Relaxed point defects in Ag2Ga2SeS3 (C2)

Each is one defect in a periodic cell, named by the atoms that it adds and removes. Nearby atoms may have rearranged, and its site needn't be the most stable one. Unless it was free, the lattice is the bulk crystal's, which may come from another functional.

One S vacancy (Ag12Ga12S17Se6, charge +2), relaxed in r2SCAN:
47
Lattice="3.2289 -8.6473 5.1321 3.2289 8.6473 5.1321 -5.5389 0 10.3587" pbc="T T T"
S 0.99 -1.63 3.799
S 1.105 4.222 3.767
Ag -0.724 0.158 4.506
Ag 1.44 -3.178 5.935
Ag 1.247 2.712 5.862
S -0.659 1.349 6.739
Ga 3.668 5.658 7.125
Ga 3.115 -5.234 7.223
Ga 3.673 -0.044 7.201
S 1.781 4.47 7.638
S 1.84 -7.001 7.692
S 1.832 -1.31 7.68
Ga -0.007 5.722 8.316
Ga -0.088 -5.926 8.388
Ga -0.024 -0.143 8.352
S -1.657 -1.664 8.84
S 4.217 1.383 8.89
Ag -3.666 -0.281 9.027
Ag 2.465 -2.814 9.625
Ag 2.293 2.95 9.57
Se 0.528 -4.554 10.259
Se 0.418 1.185 10.302
Se 0.568 6.994 10.28
Ag -1.068 3.206 10.756
Ag -1.575 -3.16 10.911
Ag 4.522 -0.028 10.972
S 2.64 -1.476 11.776
S 2.629 4.144 11.786
Ga 0.947 5.641 12.23
Ga 0.893 -5.793 12.277
Ga 0.928 -0.059 12.276
S -1.017 -1.307 12.62
S -0.983 -6.983 12.842
S -0.944 4.461 12.877
Ga -2.851 -5.885 13.55
Ga -2.748 5.708 13.572
S 1.394 -4.237 13.898
S 1.464 1.277 14.04
Ga -2.533 -0.678 14.1
Ag -0.347 -2.459 14.722
Ag -0.288 2.947 14.771
Se -2.017 -4.539 15.407
Se -2.239 1.178 15.499
Se -2.23 7.037 15.533
Ag 1.801 -0.135 16.193
S -0.164 -1.509 17.033
S -0.226 4.173 16.995

One S vacancy (Ag12Ga12S17Se6, charge -2), relaxed in r2SCAN:
47
Lattice="3.2289 -8.6473 5.1321 3.2289 8.6473 5.1321 -5.5389 0 10.3587" pbc="T T T"
Ga 0.463 2.296 2.269
S 1.089 4.273 3.619
S 0.984 -1.458 3.67
Ag -0.811 0.704 3.848
Se 3.209 1.166 5.156
Se 3.108 7.102 5.228
Se 3.235 -4.776 5.328
Ag 1.299 -2.97 5.723
Ag 1.211 2.905 5.749
S -0.63 1.294 6.549
Ga 3.686 -0.105 7.145
Ga 3.676 5.718 7.119
S 1.846 -1.357 7.715
S 1.847 4.445 7.715
Ga 0.006 -0.102 8.281
Ga 0.018 5.716 8.318
S -1.74 -1.492 8.809
S -1.713 4.258 8.753
S 4.325 1.291 8.879
Ag 2.377 -2.982 9.703
Ag -3.617 0.017 9.747
Ag 2.485 2.903 9.677
Se 0.44 -4.785 10.112
Se 0.61 7.097 10.206
Se 0.484 1.162 10.276
Ag -1.396 -3.027 10.84
Ag -1.362 3.022 10.952
Ag 4.449 0.684 11.539
S 2.693 -1.474 11.761
S 2.609 4.25 11.821
S -3.034 1.316 11.854
Ga 0.918 -5.852 12.183
Ga 0.959 5.745 12.2
Ga 0.837 -0.192 12.281
S -0.923 -7.055 12.898
S -0.926 -1.527 12.9
S -0.921 4.602 12.897
Ga 3.24 2.275 13.183
Ga -2.689 -0.187 13.512
Ga -2.762 -5.847 13.613
Ga -2.795 5.758 13.599
S 1.192 1.309 13.942
Ag -0.478 3.017 14.839
Ag -0.453 -3.031 14.96
Ag 1.791 0.004 16.047
S -0.1 -1.488 16.984
S -0.135 4.258 17.04

One S vacancy (Ag12Ga12S17Se6, charge +1, atomic moments summing to 0.7 μB), relaxed in r2SCAN:
47
Lattice="3.2289 -8.6473 5.1321 3.2289 8.6473 5.1321 -5.5389 0 10.3587" pbc="T T T"
S 0.985 -1.636 3.8
S 1.221 4.183 3.8
Ag -0.744 0.164 4.494
Ag 1.44 -3.141 5.885
Ag 1.26 2.71 5.858
S -0.645 1.356 6.733
Ga 3.679 5.665 7.118
Ga 3.707 -0.032 7.211
Ga 2.757 -4.885 7.394
S 1.842 -7.006 7.719
S 1.852 -1.279 7.705
S 1.798 4.475 7.65
Ga -0.001 5.729 8.288
Ga -0.083 -5.982 8.369
Ga -0.009 -0.127 8.351
S -1.639 -1.66 8.824
S 4.269 1.394 8.881
Ag -3.631 -0.25 9.012
Ag 2.512 -2.885 9.593
Ag 2.326 2.921 9.559
Se 0.504 -4.574 10.25
Se 0.404 1.195 10.309
Se 0.569 6.982 10.267
Ag -1.094 3.221 10.766
Ag -1.577 -3.156 10.918
Ag 4.541 0.007 10.993
S 2.643 -1.482 11.736
S 2.603 4.122 11.775
Ga 0.951 5.626 12.22
Ga 0.894 -5.799 12.265
Ga 0.931 -0.078 12.266
S -1.018 -1.301 12.597
S -0.98 -6.997 12.779
S -0.943 4.488 12.877
Ga -2.794 -5.835 13.573
Ga -2.75 5.72 13.62
S 1.406 -4.234 13.881
S 1.426 1.271 14.03
Ga -2.495 -0.779 14.177
Ag -0.461 -2.563 14.694
Ag -0.342 2.943 14.753
Se -1.929 -4.652 15.438
Se -2.24 1.145 15.498
Se -2.188 7.089 15.553
Ag 1.783 -0.167 16.156
S -0.161 -1.528 17.037
S -0.236 4.164 16.976

One S vacancy (Ag12Ga12S17Se6, charge -1, atomic moments summing to 0.7 μB), relaxed in r2SCAN:
47
Lattice="3.2289 -8.6473 5.1321 3.2289 8.6473 5.1321 -5.5389 0 10.3587" pbc="T T T"
S 1.02 4.199 3.604
S 0.93 -1.408 3.657
Ag -0.852 0.736 3.838
Se 3.246 1.179 5.163
Se 3.08 7.036 5.186
Se 3.222 -4.702 5.274
Ag 1.275 -2.907 5.712
Ag 1.219 2.873 5.755
S -0.643 1.287 6.529
Ga 3.655 5.715 7.113
Ga 3.612 -6.241 7.244
Ga 3.698 -0.112 7.158
S 1.846 -1.35 7.715
S 1.847 4.422 7.718
Ga 0.083 -6.251 8.197
Ga -0.004 -0.11 8.272
Ga 0.038 5.714 8.321
S -1.711 4.271 8.747
S -1.735 -1.526 8.792
S 4.341 1.28 8.905
Ag 2.405 -2.914 9.718
Ag -3.63 -0.048 9.719
Ag 2.479 2.866 9.678
Se 0.454 -4.706 10.163
Se 0.629 7.04 10.242
Se 0.445 1.176 10.271
Ag -1.44 -2.971 10.878
Ag -1.448 2.968 10.939
Ag 4.516 0.724 11.578
S 2.754 -1.416 11.775
S -3.177 1.307 11.839
S 2.671 4.188 11.831
Ga 0.919 -5.861 12.203
Ga 0.964 5.665 12.218
Ga 0.871 -0.162 12.264
S -0.922 -7.068 12.897
S -0.926 -1.455 12.898
S -0.921 4.51 12.893
Ga -2.722 -0.16 13.531
Ga -2.764 -5.86 13.589
Ga -2.805 5.667 13.573
S 1.329 1.303 13.956
Ag -0.41 -2.978 14.917
Ag -0.395 2.971 14.852
Ag 1.799 -0.054 16.076
S -0.108 -1.525 16.997
S -0.136 4.27 17.046

One Se vacancy (Ag12Ga12S18Se5, charge +2), relaxed in r2SCAN:
47
Lattice="3.2289 -8.6473 5.1321 3.2289 8.6473 5.1321 -5.5389 0 10.3587" pbc="T T T"
Ga 0.583 2.459 2.647
S 1.093 -1.581 3.595
Ag -0.762 -0.056 4.494
Se 3.224 6.959 5.126
Ag 1.233 2.854 5.674
Ag 0.854 -2.552 5.814
S -0.59 1.355 6.637
Ga 3.606 -0.169 7.099
Ga 3.619 5.633 7.076
S 1.803 -7.112 7.676
S 1.822 4.391 7.671
S 1.79 -1.339 7.767
Ga 0.008 5.641 8.336
Ga -0.013 -5.85 8.373
Ga -0.027 -0.061 8.355
S 4.26 1.378 8.692
S 4.183 -4.271 8.796
S -1.776 -1.477 8.771
S -1.743 4.221 8.822
Ag 2.411 2.895 9.627
Ag 2.323 -2.774 9.758
Ag -3.607 -0.017 9.774
Se 0.457 -4.548 10.307
Se 0.452 1.246 10.306
Se 0.459 6.947 10.304
Ag 4.529 -0.004 10.836
Ag -1.403 -2.771 10.859
Ag -1.505 2.899 10.983
S -3.262 -4.269 11.819
S 2.699 -1.471 11.84
S 2.658 4.218 11.786
S -3.346 1.372 11.915
Ga 0.928 -5.851 12.241
Ga 0.946 -0.06 12.255
Ga 0.909 5.64 12.273
S -0.87 -1.336 12.846
S -0.883 -7.114 12.94
S -0.902 4.389 12.941
Ga -2.688 -0.169 13.513
Ga -2.701 5.633 13.534
S 1.506 1.355 13.975
Ag 0.051 -2.558 14.803
Ag -0.314 2.854 14.943
Se -2.312 1.152 15.485
Ag 1.691 -0.052 16.119
S -0.168 -1.573 17.018
Ga 0.337 2.459 17.962

One Se vacancy (Ag12Ga12S18Se5, charge -2), relaxed in r2SCAN:
47
Lattice="3.2289 -8.6473 5.1321 3.2289 8.6473 5.1321 -5.5389 0 10.3587" pbc="T T T"
S 1.149 -1.679 3.731
S 1.179 4.268 3.881
Ag -0.681 0.006 4.355
Se 3.225 7.141 5.129
Ag 1.851 -3.945 5.252
Ag 1.287 2.793 5.946
S -0.44 -4.328 6.66
S -0.658 1.336 6.66
Ga 3.788 -5.425 6.961
Ga 3.67 5.737 7.034
Ga 3.659 -0.165 7.106
S 1.76 -1.372 7.586
S 1.961 -6.911 7.702
S 1.803 4.53 7.764
Ga 0.062 -5.848 8.335
Ga 0.028 -0.099 8.339
Ga -0.073 5.729 8.366
S 4.301 1.342 8.691
S -1.724 -1.497 8.853
Ag 2.464 -2.829 9.529
Ag -3.519 0.182 9.646
Ag 2.55 2.917 9.649
Se 0.459 -4.51 10.307
Se 0.458 1.26 10.303
Se 0.462 7.075 10.307
Ag 4.431 0.184 10.967
Ag -1.626 2.91 10.965
Ag -1.543 -2.836 11.087
S 2.636 -1.495 11.76
S -3.396 1.354 11.917
Ga 0.989 5.726 12.248
Ga 0.853 -5.85 12.276
Ga 0.885 -0.093 12.27
S -0.888 4.531 12.847
S -1.043 -6.912 12.91
S -0.852 -1.36 13.019
Ga -2.745 -0.146 13.506
Ga -2.755 5.736 13.581
Ga -2.887 -5.435 13.652
S 1.353 -4.327 13.95
S 1.579 1.332 13.953
Ag -0.358 2.799 14.664
Ag -0.915 -3.956 15.358
Se -2.306 1.165 15.488
Ag 1.614 0 16.265
S -0.266 4.271 16.732
S -0.22 -1.683 16.882

One Se vacancy (Ag12Ga12S18Se5, charge +1, atomic moments summing to 0.7 μB), relaxed in r2SCAN:
47
Lattice="3.2289 -8.6473 5.1321 3.2289 8.6473 5.1321 -5.5389 0 10.3587" pbc="T T T"
Ga 0.605 2.241 2.984
S 1.074 -1.554 3.581
Ag -0.744 0.028 4.472
Se 3.224 1.117 5.127
Ag 1.231 2.898 5.575
Ag 0.842 -2.546 5.787
S -0.547 1.377 6.653
Ga 3.586 -0.179 7.123
Ga 3.639 5.64 7.059
S 1.735 -7.117 7.609
S 1.821 4.396 7.635
S 1.774 -1.368 7.772
Ga -0.019 -5.875 8.347
Ga 0.023 5.654 8.337
Ga -0.024 -0.067 8.355
S 4.234 1.393 8.644
S 4.144 -4.224 8.684
S -1.781 -1.47 8.769
S -1.719 4.235 8.829
Ag 2.41 2.908 9.614
Ag 2.33 -2.801 9.785
Ag -3.566 0.007 9.865
Se 0.456 -4.586 10.307
Se 0.454 1.243 10.308
Se 0.461 6.985 10.306
Ag 4.489 0.011 10.747
Ag -1.414 -2.798 10.834
Ag -1.499 2.913 10.995
S 2.701 -1.466 11.844
S 2.638 4.231 11.781
S -3.229 -4.226 11.922
S -3.321 1.395 11.966
Ga 0.935 -5.874 12.266
Ga 0.942 -0.067 12.258
Ga 0.896 5.651 12.274
S -0.855 -1.366 12.844
S -0.817 -7.111 13.01
S -0.903 4.396 12.976
Ga -2.668 -0.175 13.487
Ga -2.721 5.641 13.551
S 1.465 1.375 13.961
Ag 0.072 -2.55 14.828
Ag -0.318 2.893 15.032
Se -2.312 6.986 15.485
Ag 1.677 0.032 16.145
S -0.146 -1.548 17.031
Ga 0.309 2.237 17.621

One Se vacancy (Ag12Ga12S18Se5, charge -1, atomic moments summing to 0.7 μB), relaxed in r2SCAN:
47
Lattice="3.2289 -8.6473 5.1321 3.2289 8.6473 5.1321 -5.5389 0 10.3587" pbc="T T T"
S 1.163 -1.687 3.754
S 1.145 4.264 3.772
Ag -0.671 -0.017 4.387
Se 3.225 7.089 5.128
Ag 1.881 -3.959 5.27
Ag 1.255 2.843 5.902
S -0.406 -4.315 6.651
S -0.657 1.352 6.654
Ga 3.718 -5.534 6.968
Ga 3.674 -0.115 7.092
Ga 3.656 5.726 7.068
S 1.798 -1.321 7.608
S 1.944 -6.944 7.711
S 1.784 4.519 7.757
Ga 0.051 -5.836 8.337
Ga 0.039 -0.068 8.341
Ga -0.086 5.735 8.372
S 4.334 1.359 8.744
S -1.696 -1.5 8.847
Ag 2.459 -2.823 9.54
Ag -3.527 0.12 9.622
Ag 2.556 2.927 9.663
Se 0.458 -4.501 10.304
Se 0.455 1.288 10.305
Se 0.463 7.071 10.306
Ag 4.44 0.124 10.99
Ag -1.641 2.921 10.952
Ag -1.538 -2.831 11.077
S 2.61 -1.496 11.768
S -3.432 1.364 11.864
Ga 1.004 5.733 12.242
Ga 0.865 -5.835 12.271
Ga 0.874 -0.064 12.27
S -1.024 -6.943 12.902
S -0.867 4.518 12.854
S -0.887 -1.314 12.999
Ga -2.762 -0.109 13.515
Ga -2.741 5.726 13.544
Ga -2.812 -5.541 13.644
S 1.326 -4.316 13.96
S 1.576 1.349 13.958
Ag -0.33 2.846 14.71
Ag -0.941 -3.965 15.347
Se -2.31 1.222 15.483
Ag 1.608 -0.02 16.232
S -0.23 4.263 16.84
S -0.238 -1.684 16.86

One Ga vacancy (Ag12Ga11S18Se6, charge -3), relaxed in r2SCAN:
47
Lattice="3.2289 -8.6473 5.1321 3.2289 8.6473 5.1321 -5.5389 0 10.3587" pbc="T T T"
S 1.068 -1.564 3.685
Ag -0.814 0.108 4.36
Se 3.136 1.166 5.112
Se 3.291 -4.817 5.254
Ag 1.22 3.062 5.642
Ag 1.456 -3.064 5.747
S -0.551 1.379 6.65
Ga 3.689 -0.092 7.066
Ga 3.682 5.722 7.093
S 1.843 -6.942 7.715
S 1.846 -1.336 7.703
S 1.85 4.458 7.723
Ga 0.036 -0.089 8.318
Ga 0.006 -5.976 8.366
Ga -0.005 5.656 8.357
S 4.276 -4.404 8.609
S 4.302 1.354 8.728
S -1.712 -1.503 8.809
S -1.703 4.213 8.865
Ag 2.575 -2.942 9.649
Ag 2.509 2.912 9.676
Ag -3.415 0.146 9.772
Se 0.438 -4.553 10.317
Se 0.492 1.203 10.311
Se 0.512 6.989 10.298
Ag -1.514 -2.87 10.989
Ag 4.523 0.123 11.026
Ag -1.618 2.774 11.071
S 2.647 -1.543 11.797
S -3.447 1.339 11.926
S 2.635 4.241 11.856
Ga 0.929 -5.852 12.277
Ga 0.908 -0.127 12.288
Ga 0.912 5.662 12.277
S -0.918 -7.058 12.865
S -0.964 4.531 12.875
S -0.877 -1.383 12.953
Ga -2.761 -0.107 13.41
Ga -2.739 -5.749 13.561
Ga -2.873 5.697 13.61
S 1.389 1.356 13.969
Ag -0.516 2.892 14.76
Ag -0.566 -3.024 14.886
Se -2.266 7.069 15.506
Ag 1.749 -0.004 16.102
S -0.177 4.243 16.915
S -0.113 -1.501 16.967

One Ga vacancy (Ag12Ga11S18Se6, charge -2, atomic moments summing to 0.7 μB), relaxed in r2SCAN:
47
Lattice="3.2289 -8.6473 5.1321 3.2289 8.6473 5.1321 -5.5389 0 10.3587" pbc="T T T"
S 1.068 -1.545 3.67
Ag -0.793 0.116 4.358
Se 3.134 1.201 5.123
Se 3.248 -4.775 5.272
Ag 1.209 3.08 5.64
Ag 1.428 -2.987 5.737
S -0.552 1.368 6.647
Ga 3.69 -0.088 7.067
Ga 3.677 5.707 7.091
S 1.864 -6.957 7.673
S 1.865 -1.345 7.722
S 1.838 4.458 7.726
Ga 0.026 -5.948 8.335
Ga 0.037 -0.102 8.323
Ga -0.016 5.659 8.367
S 4.263 -4.418 8.595
S -1.701 -1.523 8.822
S 4.298 1.336 8.755
S -1.736 4.221 8.862
Ag 2.593 -2.96 9.683
Ag 2.493 2.904 9.667
Ag -3.424 0.115 9.758
Se 0.455 -4.562 10.31
Se 0.483 1.209 10.309
Se 0.507 7.003 10.3
Ag -1.495 -2.881 11.013
Ag 4.516 0.068 11.027
Ag -1.62 2.765 11.059
S 2.642 -1.54 11.797
S 2.652 4.254 11.829
S -3.473 1.349 11.891
Ga 0.926 -5.865 12.274
Ga 0.908 -0.111 12.287
Ga 0.916 5.663 12.276
S -0.925 -7.062 12.892
S -0.953 4.503 12.866
S -0.893 -1.351 12.956
Ga -2.766 -0.059 13.42
Ga -2.761 -5.775 13.574
Ga -2.854 5.664 13.599
S 1.434 1.359 13.968
Ag -0.473 2.889 14.768
Ag -0.554 -3.007 14.882
Se -2.257 7.048 15.496
Ag 1.734 0.001 16.117
S -0.164 4.237 16.943
S -0.12 -1.52 16.966

One interstitial S atom (Ag12Ga12S19Se6, charge -2), loosely relaxed in r2SCAN:
49
Lattice="3.2289 -8.6473 5.1321 3.2289 8.6473 5.1321 -5.5389 0 10.3587" pbc="T T T"
S 1.171 4.265 3.639
S 1.076 -1.625 3.722
Ag -0.804 -0.022 4.206
Se 3.228 6.981 5.147
Se 3.097 1.198 5.198
Ag 1.156 2.987 5.809
Ag 1.383 -2.98 5.922
S -0.655 1.359 6.423
Ga 3.797 -5.796 7.1
Ga 3.711 5.662 7.089
Ga 3.578 0.056 7.283
S 1.878 -6.927 7.61
S 1.794 4.546 7.661
S 1.736 -1.202 7.764
Ga -0.068 -5.779 8.118
Ga -0.164 0.004 8.207
Ga -0.116 5.739 8.172
S -1.82 -1.441 8.577
S 4.171 1.515 8.952
Ag 2.352 -3.07 9.445
Ag 2.177 2.921 9.569
Ag -3.574 0.02 9.678
Se 0.26 -4.542 10.129
Se 0.483 7.074 10.105
Se 0.19 1.3 10.24
Ag -1.703 -2.767 10.805
Ag 4.534 -0.017 10.976
S -1.711 4.957 11.377
S 2.597 -1.548 11.508
S 2.523 4.325 11.63
S -3.351 1.262 11.91
Ga 0.876 -0.141 12.027
Ga 0.875 -5.838 12.064
Ga 0.533 5.523 12.109
Ag -1.28 2.66 12.267
S -0.932 -1.349 12.842
S -0.959 -7.047 12.857
Ga -2.433 5.486 13.488
S 1.458 -4.397 13.641
Ga -2.78 -0.182 13.59
Ga -2.763 -5.824 13.659
S 1.733 1.141 13.732
S -0.281 4.504 14.047
Ag -0.214 -2.384 14.993
Ag -0.153 2.17 14.969
Se -2.086 -4.457 15.508
Ag 1.619 -0.038 16.082
S -0.146 4.17 17.105
S -0.239 -1.27 17.291

One interstitial S atom (Ag12Ga12S19Se6, charge -1, atomic moments summing to 0.8 μB), relaxed in r2SCAN:
49
Lattice="3.2289 -8.6473 5.1321 3.2289 8.6473 5.1321 -5.5389 0 10.3587" pbc="T T T"
S 1.124 4.269 3.612
S 1.059 -1.625 3.659
Ag -0.781 -0.002 4.277
Se 3.198 7.024 5.089
Se 3.047 1.224 5.156
Ag 1.112 3.012 5.803
Ag 1.322 -2.918 5.89
S -0.673 1.37 6.484
Ga 3.696 5.674 7.018
Ga 3.771 -5.808 7.069
Ga 3.549 0.035 7.191
S 1.876 -6.951 7.635
S 1.824 4.537 7.659
S 1.727 -1.209 7.76
Ga -0.048 -5.789 8.166
Ga -0.044 5.76 8.201
Ga -0.149 0.011 8.262
S -1.795 -1.462 8.669
S 4.19 1.477 8.862
Ag 2.362 -3.022 9.477
Ag 2.238 2.903 9.569
Ag -3.578 0.045 9.654
Se 0.28 -4.51 10.158
Se 0.491 7.079 10.169
Se 0.232 1.306 10.284
Ag -1.677 -2.767 10.905
Ag 4.497 0.038 10.956
S -1.701 4.897 11.45
S 2.615 -1.539 11.56
S 2.548 4.298 11.653
S -3.348 1.274 11.877
Ga 0.855 -5.815 12.084
Ga 0.898 -0.129 12.082
Ga 0.666 5.596 12.164
Ag -1.258 2.612 12.313
S -0.959 -7.028 12.859
S -0.91 -1.331 12.896
Ga -2.594 5.607 13.445
Ga -2.781 -5.816 13.6
Ga -2.796 -0.175 13.565
S 1.558 -4.426 13.704
S 1.717 1.168 13.793
S -0.379 4.463 13.925
Ag -0.069 -2.73 14.861
Ag -0.154 2.195 15.072
Se -2.177 -4.465 15.484
Ag 1.62 -0.027 16.111
S -0.147 4.181 17.013
S -0.299 -1.333 17.095

One interstitial Se atom (Ag12Ga12S18Se7, charge -2), loosely relaxed in r2SCAN:
49
Lattice="3.2289 -8.6473 5.1321 3.2289 8.6473 5.1321 -5.5389 0 10.3587" pbc="T T T"
S 1.09 -1.617 3.716
S 1.178 4.273 3.652
Ag -0.78 0.007 4.169
Se 3.106 1.216 5.177
Ag 1.146 2.986 5.806
Ag 1.429 -2.97 5.905
S -0.643 1.348 6.412
Ga 3.828 -5.766 7.088
Ga 3.727 5.665 7.092
Ga 3.583 0.084 7.267
S 1.908 -6.909 7.574
S 1.808 4.549 7.647
S 1.753 -1.196 7.746
Ga -0.041 -5.779 8.094
Ga -0.086 5.763 8.148
Ga -0.144 -0.001 8.196
S -1.806 -1.435 8.579
S 4.172 1.537 8.944
Ag 2.362 -3.05 9.433
Ag 2.184 2.945 9.57
Ag -3.562 0.059 9.653
Se 0.287 -4.55 10.102
Se 0.525 7.093 10.085
Se 0.208 1.305 10.219
Ag -1.678 -2.812 10.785
Ag 4.568 -0.004 10.943
Se -1.737 4.911 11.309
S 2.629 -1.526 11.482
S 2.569 4.343 11.616
S -3.344 1.269 11.896
Ga 0.894 -5.846 12.039
Ga 0.902 -0.133 12.005
Ga 0.594 5.534 12.113
Ag -1.211 2.581 12.335
S -0.95 -7.038 12.832
S -0.929 -1.334 12.794
Ga -2.399 5.471 13.538
S 1.446 -4.342 13.563
Ga -2.772 -0.174 13.571
Ga -2.753 -5.816 13.654
S 1.762 1.141 13.713
S -0.224 4.471 14.039
Ag -0.285 -2.226 15
Ag -0.108 2.139 15.005
Se -2.047 -4.441 15.485
Se -2.271 6.986 15.505
Ag 1.637 -0.057 16.063
S -0.14 4.172 17.101
S -0.228 -1.236 17.318

One interstitial Se atom (Ag12Ga12S18Se7, charge -1, atomic moments summing to 0.7 μB), relaxed in r2SCAN:
49
Lattice="3.2289 -8.6473 5.1321 3.2289 8.6473 5.1321 -5.5389 0 10.3587" pbc="T T T"
S 1.128 4.284 3.623
S 1.073 -1.627 3.663
Ag -0.755 0.021 4.251
Se 3.072 1.223 5.144
Ag 1.139 3.004 5.793
Ag 1.374 -2.922 5.881
S -0.652 1.378 6.472
Ga 3.711 5.679 7.021
Ga 3.798 -5.783 7.067
Ga 3.576 0.049 7.187
S 1.901 -6.937 7.614
S 1.828 4.549 7.642
S 1.754 -1.203 7.741
Ga -0.027 -5.79 8.148
Ga -0.119 0.014 8.241
Ga -0.025 5.797 8.176
S -1.772 -1.449 8.646
S 4.198 1.497 8.857
Ag 2.361 -3.005 9.474
Ag -3.555 0.062 9.642
Ag 2.237 2.924 9.553
Se 0.296 -4.517 10.137
Se 0.529 7.101 10.148
Se 0.237 1.325 10.251
Ag -1.659 -2.785 10.863
Ag 4.534 0.052 10.933
Se -1.685 4.792 11.369
S 2.64 -1.503 11.533
S 2.592 4.306 11.634
S -3.345 1.278 11.876
Ga 0.913 -0.107 12.048
Ga 0.868 -5.822 12.065
Ga 0.722 5.599 12.152
Ag -1.194 2.504 12.444
S -0.946 -7.035 12.837
S -0.917 -1.304 12.827
Ga -2.577 5.609 13.461
Ga -2.757 -5.819 13.601
S 1.524 -4.343 13.626
Ga -2.795 -0.174 13.553
S 1.708 1.189 13.77
S -0.332 4.48 13.932
Ag -0.14 -2.62 14.818
Ag -0.116 2.221 15.152
Se -2.309 7.032 15.45
Se -2.138 -4.459 15.469
Ag 1.647 -0.047 16.068
S -0.125 4.19 17.025
S -0.271 -1.32 17.1

One interstitial Ag atom (Ag13Ga12S18Se6, charge +1), relaxed in r2SCAN:
49
Lattice="3.2289 -8.6473 5.1321 3.2289 8.6473 5.1321 -5.5389 0 10.3587" pbc="T T T"
S 1.077 -1.539 3.677
S 1.043 4.082 3.775
Ag -0.63 0.158 4.461
Se 3.204 -4.533 5.22
Se 3.217 6.929 5.173
Ag 1.274 -2.815 5.857
Ag 1.303 2.689 5.885
S -0.629 1.29 6.692
Ga 3.719 -5.893 7.127
Ga 3.702 5.65 7.141
Ga 3.646 -0.06 7.159
S 1.85 -7.097 7.669
S 1.895 4.374 7.702
S 1.823 -1.291 7.773
Ga 0.065 -5.836 8.281
Ga 0.082 5.599 8.314
Ga -0.03 -0.129 8.383
S -1.716 -1.597 8.848
S 4.299 1.322 8.844
S -1.63 4.189 8.866
Ag 2.442 -2.938 9.587
Ag 2.425 2.845 9.656
Ag -3.541 -0.138 9.765
Se 0.692 6.946 10.236
Se 0.468 -4.595 10.316
Se 0.453 1.171 10.315
Ag -1.498 -2.934 10.999
Ag 4.469 -0.075 10.965
Ag -1.493 2.834 11.034
S 2.65 -1.62 11.779
S 2.695 4.251 11.754
S -3.345 1.311 11.853
Ga 0.915 -0.215 12.207
Ga 0.96 -5.86 12.312
Ga 0.96 5.634 12.281
S -0.918 -1.36 12.913
S -0.937 4.467 12.881
S -0.882 -7.031 13.122
Ga -2.739 -0.117 13.542
Ga -2.793 -5.836 13.648
S 1.446 1.471 13.693
Ga -2.825 5.551 13.65
Ag -0.357 -3.046 14.685
Ag -0.345 3.024 14.858
Se -2.197 1.181 15.498
Ag 1.677 1.291 16.017
Ag 1.583 -1.418 16.052
S -0.469 -1.809 17.085
S -0.106 4.221 17.055

One interstitial Ga atom (Ag12Ga13S18Se6, charge +3), loosely relaxed in r2SCAN:
49
Lattice="3.2289 -8.6473 5.1321 3.2289 8.6473 5.1321 -5.5389 0 10.3587" pbc="T T T"
S 1.013 -1.532 3.648
S 1.015 4.184 3.662
Ag -0.615 0.174 4.525
Se 3.135 -4.568 5.13
Se 3.216 7.041 5.189
Ag 1.222 -2.839 5.796
Ag 1.192 2.857 5.817
S -0.619 1.331 6.713
Ga 3.579 -0.004 7.018
Ga 3.677 -5.879 7.068
Ga 3.701 5.666 7.087
S 1.851 -7.091 7.716
S 1.866 -1.319 7.692
S 1.898 4.406 7.704
Ga 0.12 5.681 8.174
Ga 0.057 -5.858 8.376
Ga 0.049 -0.104 8.383
S 4.322 1.285 8.723
S -1.66 4.303 8.827
S -1.669 -1.528 8.9
Ag 2.46 -2.863 9.599
Ag 2.52 2.85 9.6
Ag -3.542 -0.047 9.708
Se 0.496 -4.538 10.334
Se 0.55 1.219 10.305
Se 0.365 6.92 10.342
Ag 4.449 0.069 10.933
Ag -1.483 2.709 10.944
Ga -1.606 5.608 10.87
Ag -1.47 -2.907 11.027
S 2.65 -1.512 11.74
S -3.375 1.344 11.821
S 2.691 4.189 11.778
Ga 0.839 -5.944 12.215
Ga 0.927 -0.097 12.27
Ga 1.136 5.664 12.389
S -0.948 4.533 12.835
S -0.939 -1.276 12.879
S -0.932 -7.073 13.004
Ga -2.803 -5.84 13.49
Ga -2.807 -0.101 13.502
Ga -2.87 5.671 13.725
S 1.526 1.372 13.924
Ag -0.606 -2.892 14.725
Ag -0.26 2.795 14.891
Se -2.344 1.26 15.426
Ag 1.659 0.264 16.134
S -0.123 4.245 16.929
S -0.045 -1.592 16.993

One interstitial Ga atom (Ag12Ga13S18Se6, charge +1), loosely relaxed in r2SCAN:
49
Lattice="3.2289 -8.6473 5.1321 3.2289 8.6473 5.1321 -5.5389 0 10.3587" pbc="T T T"
S 1.126 -1.56 3.731
S 1.068 4.216 3.751
Ag -0.794 -0.06 4.323
Ag 1.303 -2.884 5.897
Ag 1.235 2.772 5.878
S -0.593 1.161 6.542
Ga 3.745 -5.807 7.129
Ga 3.778 5.682 7.151
Ga 3.581 0.064 7.251
S 1.908 4.465 7.648
S 1.874 -7.015 7.676
S 1.817 -1.263 7.772
Ga 0.052 5.623 8.227
Ga 0.02 -5.844 8.315
Ga -0.036 -0.097 8.375
S -1.53 3.966 8.61
S -1.749 -1.51 8.894
S 4.234 1.455 8.927
Ag 2.458 -2.87 9.602
Ag 2.414 3.037 9.641
Ag -3.514 0.143 9.721
Se 0.488 -4.563 10.269
Se 0.49 1.276 10.286
Se 0.444 6.934 10.269
Ag -1.429 -2.905 11.014
Ag 4.52 -0.043 10.989
Ag -1.443 2.922 11.067
S 2.626 -1.535 11.761
S 2.633 4.278 11.811
S -3.32 1.395 11.913
Ga 0.94 -6.047 12.076
Ga 0.957 -0.041 12.235
Ga 0.944 5.71 12.332
S -0.938 -7.103 12.873
S -0.922 -1.192 12.85
S -0.931 4.538 13.015
Ga -2.764 -5.876 13.571
Ga -2.762 -0.057 13.614
Ag -0.538 -3.395 13.833
Ga -2.813 5.736 13.765
S 1.564 1.34 13.955
Ag -0.229 2.883 14.847
Se -2.255 -4.509 15.5
Se -2.243 1.264 15.547
Se -2.201 7.061 15.622
Ga 1.061 -2.945 15.829
Ag 1.639 -0.05 16.136
S -0.069 4.227 17.007
S -0.231 -1.385 17.29
